Relaxed structures: Pbam Bi2Al4O9(001) on Pnma Sb2S3(101)

2 cells of Bi2Al4O9(001) on 2 of Sb2S3(101), with [100] along [010]; the film is strained by −0.2% and −1.1% in the plane and +0.5% along its normal. The learned potential PET-MAD placed the film on the substrate, for up to three pairs of terminations. DFT then relaxed up to 6 Å on each side of the interface, with the rest of the substrate held and the rest of the film rigid, and the same atoms of each slab alone.

The interface (64 Al, 32 Bi, 144 O, 72 S and 48 Sb atoms), relaxed in r2SCAN+rVV10:
360
Lattice="7.6777 0 0 0 16.0262 0 0 0 64" pbc="T T F"
S 2.878 14.323 7.38
S 6.717 14.323 7.38
S 0.963 11.507 8.699
S 4.802 11.507 8.699
Sb 0.959 13.998 8.957
Sb 4.797 13.998 8.957
S 0.954 8.05 9.097
S 4.793 8.05 9.097
Sb 2.872 6.458 9.45
Sb 6.711 6.458 9.45
Sb 2.887 10.725 10.391
Sb 6.726 10.725 10.391
S 0.957 4.126 10.468
S 4.796 4.126 10.468
Sb 2.879 2.115 10.95
Sb 6.718 2.115 10.95
S 2.88 12.975 11.35
S 6.719 12.975 11.35
S 0.958 0.448 11.735
S 4.797 0.448 11.735
S 2.874 6.793 11.911
S 6.713 6.793 11.911
S 0.963 10.221 12.476
S 4.802 10.221 12.476
Sb 0.95 5.087 12.73
Sb 4.789 5.087 12.73
S 2.881 3.066 13.207
S 6.72 3.066 13.207
Sb 0.956 12.537 13.309
Sb 4.795 12.537 13.309
Sb 0.96 0.814 14.246
Sb 4.799 0.814 14.246
S 2.879 15.173 14.385
S 6.718 15.173 14.385
Sb 2.879 9.296 14.705
Sb 6.718 9.296 14.705
S 2.879 11.801 15.031
S 6.718 11.801 15.031
S 2.879 6.206 15.358
S 6.718 6.206 15.358
S 0.96 9.19 16.375
S 4.799 9.19 16.375
S 0.96 3.594 16.702
S 4.799 3.594 16.702
Sb 0.96 6.1 17.028
Sb 4.799 6.1 17.028
S 0.96 0.222 17.348
S 4.799 0.222 17.348
Sb 2.879 14.581 17.487
Sb 6.718 14.581 17.487
Sb 2.879 2.832 18.411
Sb 6.718 2.832 18.411
S 0.96 12.333 18.494
S 4.799 12.333 18.494
Sb 2.879 10.304 18.963
Sb 6.718 10.304 18.963
S 2.879 5.137 19.296
S 6.718 5.137 19.296
S 0.96 8.61 19.759
S 4.799 8.61 19.759
S 2.879 14.956 19.986
S 6.718 14.956 19.986
S 0.96 2.402 20.449
S 4.799 2.402 20.449
Sb 0.96 13.263 20.782
Sb 4.799 13.263 20.782
Sb 0.96 4.708 21.334
Sb 4.799 4.708 21.334
S 2.879 11.233 21.251
S 6.718 11.233 21.251
Sb 0.96 8.985 22.258
Sb 4.799 8.985 22.258
S 2.879 7.317 22.396
S 6.718 7.317 22.396
Sb 2.879 1.44 22.717
Sb 6.718 1.44 22.717
S 2.879 3.946 23.043
S 6.718 3.946 23.043
S 2.879 14.377 23.369
S 6.718 14.377 23.369
S 0.96 1.334 24.387
S 4.799 1.334 24.387
S 0.96 11.765 24.713
S 4.799 11.765 24.713
Sb 0.96 14.271 25.039
Sb 4.799 14.271 25.039
S 0.96 8.393 25.36
S 4.799 8.393 25.36
Sb 2.879 6.726 25.498
Sb 6.718 6.726 25.498
Sb 2.881 11.006 26.391
Sb 6.717 11.002 26.424
S 0.938 4.36 26.636
S 4.795 4.363 26.64
Sb 6.7 2.404 27.146
Sb 2.865 2.33 27.184
S 2.858 13.277 27.381
S 6.759 13.288 27.356
S 0.954 0.669 28.039
S 4.771 0.661 28.015
S 2.866 7.007 28.008
S 6.711 7.032 28.015
S 0.947 10.507 28.312
S 4.836 10.517 28.336
Sb 0.941 5.335 28.881
Sb 4.795 5.377 28.881
Sb 1.004 12.769 29.246
S 2.865 3.36 29.418
S 6.707 3.369 29.407
Sb 4.826 12.599 29.678
Sb 2.884 9.252 30.278
Sb 6.755 9.286 30.421
Sb 4.781 0.931 30.493
Sb 0.929 0.974 30.52
S 6.703 15.334 30.67
S 2.845 15.393 30.858
S 2.891 11.7 31.081
S 6.704 11.714 31.169
S 4.759 8.278 31.614
S 1.058 8.549 31.801
O 6.666 1.253 33.741
O 4.887 5.315 33.785
O 6.615 9.333 33.844
O 4.892 13.358 33.777
Bi 4.867 11.272 33.925
Bi 4.835 3.256 33.955
Bi 6.69 7.257 33.991
Bi 6.728 15.184 34.021
O 0.708 0.026 35.175
O 6.561 3.385 35.2
O 3.209 3.971 35.166
O 4.962 7.414 35.248
O 0.653 8.02 35.199
O 6.588 11.449 35.217
O 3.23 11.999 35.18
O 4.965 15.434 35.224
Al 7.476 1.711 35.334
Al 4.074 5.75 35.36
Al 7.47 9.771 35.374
Al 4.071 13.752 35.355
O 0.997 2.471 36.495
O 2.849 6.448 36.508
O 1.016 10.479 36.519
O 2.861 14.475 36.51
Al 2.667 3.038 36.591
Al 1.188 7.052 36.589
Al 2.683 11.061 36.593
Al 1.209 15.088 36.583
Al 4.913 0.438 36.683
O 6.537 1.087 36.744
Al 6.629 4.43 36.668
O 5.007 5.083 36.749
Al 4.915 8.461 36.698
Al 6.634 12.474 36.676
O 0.078 13.78 36.743
O 3.763 1.713 36.808
O 0.087 5.72 36.764
O 6.527 9.131 36.773
O 5.012 13.121 36.761
O 3.755 9.722 36.856
O 1.071 0.143 38.003
Al 0.031 1.74 38.016
O 2.801 4.136 38
Al 3.839 5.737 38.023
O 1.058 8.14 38.008
Al 0.038 9.759 38.03
O 2.801 12.164 38.003
Al 3.836 13.763 38.024
O 6.765 3.393 38.099
O 4.782 7.393 38.107
O 6.786 11.434 38.11
O 4.775 15.424 38.113
Bi 2.599 0.459 39.496
O 6.615 1.173 39.499
O 1.128 2.303 39.471
Bi 5.146 3.035 39.477
Bi 1.275 4.461 39.494
O 4.936 5.175 39.501
O 2.743 6.303 39.472
Bi 6.406 7.045 39.476
Bi 2.598 8.467 39.488
O 6.615 9.189 39.504
O 1.133 10.314 39.477
Bi 5.151 11.056 39.467
Bi 1.277 12.475 39.497
O 4.934 13.196 39.503
O 2.741 14.325 39.476
Bi 6.403 15.057 39.472
O 1 0.085 40.912
O 6.716 3.383 40.909
O 2.873 4.09 40.909
O 4.837 7.388 40.907
O 1 8.098 40.912
O 6.716 11.396 40.909
O 2.873 12.103 40.909
O 4.837 15.401 40.907
Al 0.017 1.732 40.972
Al 3.856 5.739 40.969
Al 0.017 9.745 40.972
Al 3.856 13.752 40.969
Al 5.001 0.428 42.335
O 6.649 1.017 42.337
O 3.849 1.727 42.332
O 1.059 2.45 42.339
Al 2.708 3.034 42.335
Al 6.551 4.436 42.337
O 4.902 5.022 42.334
O 0.021 5.738 42.339
O 2.813 6.455 42.336
Al 1.166 7.043 42.337
Al 5.001 8.441 42.335
O 6.649 9.03 42.337
O 3.849 9.74 42.332
O 1.059 10.463 42.339
Al 2.708 11.047 42.335
Al 6.551 12.449 42.337
O 4.902 13.035 42.334
O 0.021 13.751 42.339
O 2.813 14.468 42.336
Al 1.166 15.056 42.337
Al 0.016 1.731 43.704
Al 3.858 5.738 43.701
Al 0.016 9.744 43.704
Al 3.858 13.751 43.701
O 0.997 0.083 43.764
O 6.711 3.381 43.764
O 2.879 4.086 43.764
O 4.84 7.387 43.762
O 0.997 8.096 43.764
O 6.711 11.394 43.764
O 2.879 12.1 43.764
O 4.84 15.4 43.762
Bi 2.587 0.421 45.188
O 6.603 1.168 45.189
O 1.108 2.295 45.189
Bi 5.127 3.043 45.19
Bi 1.287 4.426 45.185
O 4.948 5.175 45.186
O 2.766 6.301 45.186
Bi 6.424 7.048 45.187
Bi 2.587 8.434 45.188
O 6.603 9.181 45.189
O 1.108 10.308 45.189
Bi 5.127 11.056 45.19
Bi 1.287 12.439 45.185
O 4.948 13.188 45.186
O 2.766 14.314 45.186
Bi 6.424 15.061 45.187
O 1 0.085 46.615
O 6.716 3.383 46.612
O 2.873 4.09 46.612
O 4.837 7.388 46.609
O 1 8.098 46.615
O 6.716 11.396 46.612
O 2.873 12.103 46.612
O 4.837 15.401 46.609
Al 0.017 1.732 46.674
Al 3.856 5.739 46.672
Al 0.017 9.745 46.674
Al 3.856 13.752 46.672
Al 5.001 0.428 48.038
O 6.649 1.017 48.04
O 3.849 1.727 48.035
O 1.059 2.45 48.041
Al 2.708 3.034 48.038
Al 6.551 4.436 48.04
O 4.902 5.022 48.036
O 0.021 5.738 48.041
O 2.813 6.455 48.038
Al 1.166 7.043 48.04
Al 5.001 8.441 48.038
O 6.649 9.03 48.04
O 3.849 9.74 48.035
O 1.059 10.463 48.041
Al 2.708 11.047 48.038
Al 6.551 12.449 48.04
O 4.902 13.035 48.036
O 0.021 13.751 48.041
O 2.813 14.468 48.038
Al 1.166 15.056 48.04
Al 0.016 1.731 49.407
Al 3.858 5.738 49.403
Al 0.016 9.744 49.407
Al 3.858 13.751 49.403
O 0.997 0.083 49.467
O 6.711 3.381 49.467
O 2.879 4.086 49.466
O 4.84 7.387 49.465
O 0.997 8.096 49.467
O 6.711 11.394 49.467
O 2.879 12.1 49.466
O 4.84 15.4 49.465
Bi 2.587 0.421 50.891
O 6.603 1.168 50.892
O 1.108 2.295 50.892
Bi 5.127 3.043 50.893
Bi 1.287 4.426 50.888
O 4.948 5.175 50.889
O 2.766 6.301 50.888
Bi 6.424 7.048 50.889
Bi 2.587 8.434 50.891
O 6.603 9.181 50.892
O 1.108 10.308 50.892
Bi 5.127 11.056 50.893
Bi 1.287 12.439 50.888
O 4.948 13.188 50.889
O 2.766 14.314 50.888
Bi 6.424 15.061 50.889
O 0.952 0.072 52.267
O 2.92 4.08 52.264
O 0.952 8.085 52.267
O 2.92 12.093 52.264
Al 0.014 1.725 52.354
O 6.661 3.344 52.379
Al 3.859 5.733 52.351
O 4.892 7.349 52.376
Al 0.014 9.738 52.354
O 6.661 11.357 52.379
Al 3.859 13.746 52.351
O 4.892 15.362 52.376
O 3.967 1.782 53.557
O 1.184 2.358 53.62
O 7.581 5.794 53.56
O 2.69 6.367 53.619
O 3.967 9.795 53.557
O 1.184 10.371 53.62
O 7.581 13.807 53.56
O 2.69 14.38 53.619
Al 2.792 3.032 53.686
Al 1.081 7.039 53.69
Al 2.792 11.045 53.686
Al 1.081 15.053 53.69
Al 5.031 0.435 53.792
Al 6.521 4.444 53.795
Al 5.031 8.448 53.792
Al 6.521 12.457 53.795
O 6.703 1.008 53.879
O 4.847 5.014 53.876
O 6.703 9.021 53.879
O 4.847 13.027 53.876
Al 0.253 1.72 55.022
Al 3.62 5.725 55.02
Al 0.253 9.733 55.022
Al 3.62 13.738 55.02
O 1.149 0.046 55.165
O 7.085 3.504 55.201
O 2.724 4.053 55.159
O 4.47 7.507 55.198
O 1.149 8.059 55.165
O 7.085 11.517 55.201
O 2.724 12.066 55.159
O 4.47 15.52 55.198
Bi 2.853 0.19 56.453
Bi 1.027 4.199 56.453
Bi 2.853 8.203 56.453
Bi 1.027 12.212 56.453
O 1.061 2.132 56.589
O 2.816 6.137 56.59
O 1.061 10.145 56.589
O 2.816 14.15 56.59

The strained slab of Pbam Bi2Al4O9(001) alone (64 Al, 32 Bi and 144 O atoms), relaxed in r2SCAN+rVV10:
240
Lattice="7.6777 0 0 0 16.0262 0 0 0 35.84" pbc="T T F"
O 6.64 1.356 6.522
O 4.919 5.363 6.521
O 6.64 9.37 6.522
O 4.919 13.377 6.521
Bi 4.874 3.295 6.662
Bi 6.686 7.301 6.663
Bi 4.874 11.308 6.661
Bi 6.686 15.314 6.663
O 3.25 3.993 7.903
O 0.633 8.001 7.903
O 3.25 12.006 7.903
O 0.633 16.014 7.903
O 6.571 3.442 7.954
O 4.989 7.448 7.955
O 6.571 11.454 7.954
O 4.989 15.461 7.954
Al 7.462 1.764 8.091
Al 4.098 5.77 8.091
Al 7.462 9.777 8.092
Al 4.098 13.784 8.091
O 1.015 2.477 9.224
O 2.866 6.482 9.223
O 1.016 10.489 9.224
O 2.866 14.495 9.223
Al 2.684 3.057 9.318
Al 1.198 7.064 9.318
Al 2.685 11.07 9.318
Al 1.197 15.078 9.318
Al 4.922 0.46 9.424
Al 6.638 4.466 9.424
Al 4.922 8.473 9.424
Al 6.638 12.479 9.424
O 6.535 1.124 9.493
O 5.024 5.13 9.492
O 6.535 9.137 9.493
O 5.024 13.143 9.492
O 3.76 1.72 9.56
O 0.12 5.728 9.558
O 3.76 9.733 9.56
O 0.12 13.741 9.558
O 1.072 0.154 10.724
O 2.809 4.161 10.723
O 1.073 8.167 10.724
O 2.809 12.174 10.723
Al 0.039 1.755 10.757
O 6.776 3.413 10.841
Al 3.843 5.761 10.755
O 4.785 7.418 10.841
Al 0.04 9.768 10.756
O 6.776 11.426 10.841
Al 3.843 13.774 10.755
O 4.785 15.432 10.841
Bi 2.603 0.471 12.221
O 6.621 1.185 12.233
O 1.138 2.315 12.2
Bi 5.15 3.051 12.212
Bi 1.28 4.477 12.22
O 4.939 5.192 12.231
O 2.745 6.321 12.199
Bi 6.412 7.057 12.209
Bi 2.603 8.484 12.221
O 6.621 9.199 12.233
O 1.138 10.328 12.2
Bi 5.15 11.064 12.212
Bi 1.28 12.49 12.22
O 4.939 13.205 12.231
O 2.745 14.334 12.199
Bi 6.412 15.07 12.209
O 1.005 0.099 13.642
O 6.721 3.396 13.639
O 2.878 4.104 13.639
O 4.842 7.402 13.636
O 1.005 8.112 13.642
O 6.721 11.409 13.639
O 2.878 12.117 13.639
O 4.842 15.415 13.636
Al 0.022 1.746 13.701
Al 3.861 5.753 13.699
Al 0.022 9.759 13.701
Al 3.861 13.766 13.699
Al 5.006 0.442 15.064
O 6.654 1.03 15.067
O 3.854 1.74 15.062
O 1.064 2.464 15.068
Al 2.713 3.048 15.065
Al 6.556 4.45 15.067
O 4.907 5.036 15.063
O 0.026 5.752 15.068
O 2.818 6.469 15.065
Al 1.171 7.056 15.067
Al 5.006 8.455 15.064
O 6.654 9.043 15.067
O 3.854 9.754 15.062
O 1.064 10.477 15.068
Al 2.713 11.061 15.065
Al 6.556 12.463 15.067
O 4.907 13.049 15.063
O 0.026 13.765 15.068
O 2.818 14.482 15.065
Al 1.171 15.07 15.067
Al 0.021 1.745 16.434
Al 3.863 5.752 16.43
Al 0.021 9.758 16.434
Al 3.863 13.765 16.43
O 1.002 0.097 16.494
O 6.716 3.395 16.494
O 2.884 4.1 16.493
O 4.845 7.401 16.492
O 1.002 8.11 16.494
O 6.716 11.408 16.494
O 2.884 12.113 16.493
O 4.845 15.414 16.492
Bi 2.592 0.435 17.918
O 6.608 1.182 17.919
O 1.113 2.308 17.919
Bi 5.132 3.057 17.92
Bi 1.292 4.44 17.915
O 4.953 5.189 17.916
O 2.771 6.315 17.915
Bi 6.429 7.062 17.916
Bi 2.592 8.448 17.918
O 6.608 9.195 17.919
O 1.113 10.321 17.919
Bi 5.132 11.07 17.92
Bi 1.292 12.453 17.915
O 4.953 13.202 17.916
O 2.771 14.328 17.915
Bi 6.429 15.075 17.916
O 1.005 0.099 19.344
O 6.721 3.396 19.341
O 2.878 4.104 19.342
O 4.842 7.402 19.339
O 1.005 8.112 19.344
O 6.721 11.409 19.341
O 2.878 12.117 19.342
O 4.842 15.415 19.339
Al 0.022 1.746 19.404
Al 3.861 5.753 19.401
Al 0.022 9.759 19.404
Al 3.861 13.766 19.401
Al 5.006 0.442 20.767
O 6.654 1.03 20.77
O 3.854 1.74 20.765
O 1.064 2.464 20.771
Al 2.713 3.048 20.767
Al 6.556 4.45 20.769
O 4.907 5.036 20.766
O 0.026 5.752 20.771
O 2.818 6.469 20.768
Al 1.171 7.056 20.77
Al 5.006 8.455 20.767
O 6.654 9.043 20.77
O 3.854 9.754 20.765
O 1.064 10.477 20.771
Al 2.713 11.061 20.767
Al 6.556 12.463 20.769
O 4.907 13.049 20.766
O 0.026 13.765 20.771
O 2.818 14.482 20.768
Al 1.171 15.07 20.77
Al 0.021 1.745 22.136
Al 3.863 5.752 22.133
Al 0.021 9.758 22.136
Al 3.863 13.765 22.133
O 1.002 0.097 22.197
O 6.716 3.395 22.196
O 2.884 4.1 22.196
O 4.845 7.401 22.195
O 1.002 8.11 22.197
O 6.716 11.408 22.196
O 2.884 12.113 22.196
O 4.845 15.414 22.195
Bi 2.592 0.435 23.621
O 6.608 1.182 23.622
O 1.113 2.308 23.622
Bi 5.132 3.057 23.622
Bi 1.292 4.44 23.617
O 4.953 5.189 23.618
O 2.771 6.315 23.618
Bi 6.429 7.062 23.619
Bi 2.592 8.448 23.621
O 6.608 9.195 23.622
O 1.113 10.321 23.622
Bi 5.132 11.07 23.622
Bi 1.292 12.453 23.617
O 4.953 13.202 23.618
O 2.771 14.328 23.618
Bi 6.429 15.075 23.619
O 0.957 0.086 24.997
O 2.925 4.094 24.994
O 0.957 8.099 24.997
O 2.925 12.107 24.994
Al 0.019 1.739 25.083
O 6.666 3.358 25.109
Al 3.864 5.747 25.081
O 4.897 7.363 25.106
Al 0.019 9.752 25.083
O 6.666 11.371 25.109
Al 3.864 13.76 25.081
O 4.897 15.376 25.106
O 3.972 1.796 26.287
O 1.189 2.372 26.349
O 7.586 5.808 26.29
O 2.695 6.381 26.349
O 3.972 9.809 26.287
O 1.189 10.385 26.349
O 7.586 13.821 26.29
O 2.695 14.394 26.349
Al 2.797 3.046 26.416
Al 1.087 7.053 26.42
Al 2.797 11.059 26.416
Al 1.087 15.066 26.42
Al 5.036 0.449 26.522
Al 6.526 4.458 26.524
Al 5.036 8.462 26.522
Al 6.526 12.471 26.524
O 6.708 1.022 26.609
O 4.852 5.028 26.606
O 6.708 9.035 26.609
O 4.852 13.041 26.606
Al 3.625 5.739 27.75
Al 3.625 13.752 27.75
Al 0.258 1.734 27.751
Al 0.258 9.747 27.751
O 1.154 0.059 27.895
O 7.09 3.517 27.93
O 2.73 4.067 27.889
O 4.475 7.52 27.928
O 1.154 8.072 27.895
O 7.09 11.53 27.93
O 2.73 12.08 27.889
O 4.475 15.534 27.928
Bi 2.858 0.204 29.183
Bi 1.032 4.213 29.183
Bi 2.858 8.217 29.183
Bi 1.032 12.226 29.183
O 1.066 2.146 29.319
O 2.821 6.151 29.32
O 1.066 10.159 29.319
O 2.821 14.164 29.32
